Relaxed crystal structures

V3Pd (P4/nmm), relaxed in r2SCAN:
{"group": "P4/nmm", "origin": 2, "cell": {"a": 3, "c": 12.315}, "sites": [["Pd", "2c", 0.25, 0.25, 0.0771], ["V", "2c", 0.75, 0.75, 0.2008], ["V", "2c", 0.25, 0.25, 0.3195], ["V", "2c", 0.75, 0.75, 0.4373]]}

Ni3Pd (P4/nmm), relaxed in r2SCAN:
{"group": "P4/nmm", "origin": 2, "cell": {"a": 2.582, "c": 14.072}, "sites": [["Pd", "2c", 0.25, 0.25, 0.077], ["Ni", "2c", 0.75, 0.75, 0.2101], ["Ni", "2c", 0.25, 0.25, 0.325], ["Ni", "2c", 0.75, 0.75, 0.4418]]}

PdCu3 (P4/nmm), relaxed in r2SCAN:
{"group": "P4/nmm", "origin": 2, "cell": {"a": 2.685, "c": 13.717}, "sites": [["Pd", "2c", 0.25, 0.25, 0.0756], ["Cu", "2c", 0.75, 0.75, 0.2065], ["Cu", "2c", 0.25, 0.25, 0.3235], ["Cu", "2c", 0.75, 0.75, 0.441]]}

Co3Pd (P4/nmm), relaxed in r2SCAN:
{"group": "P4/nmm", "origin": 2, "cell": {"a": 2.607, "c": 14.014}, "sites": [["Pd", "2c", 0.25, 0.25, 0.0768], ["Co", "2c", 0.75, 0.75, 0.211], ["Co", "2c", 0.25, 0.25, 0.3255], ["Co", "2c", 0.75, 0.75, 0.4417]]}

Ni3Pd (P4/mmm), relaxed in r2SCAN:
{"group": "P4/mmm", "cell": {"a": 2.591, "c": 6.988}, "sites": [["Pd", "1a", 0, 0, 0], ["Ni", "2h", 0.5, 0.5, 0.2693], ["Ni", "1b", 0, 0, 0.5]]}

Ni3Pd (P63/mmc), relaxed in r2SCAN:
{"group": "P6_3/mmc", "cell": {"a": 5.077, "c": 4.218}, "sites": [["Ni", "6h", 0.8379, 0.6758, 0.25], ["Pd", "2c", "1/3", "2/3", 0.25]]}

Ni3Pd (Pmma), relaxed in r2SCAN:
{"group": "Pmma", "cell": {"a": 3.63, "b": 3.581, "c": 7.218}, "sites": [["Ni", "2e", 0.25, 0, 0.1141], ["Ni", "2e", 0.25, 0, 0.6367], ["Ni", "2f", 0.25, 0.5, 0.8855], ["Pd", "2f", 0.25, 0.5, 0.3643]]}
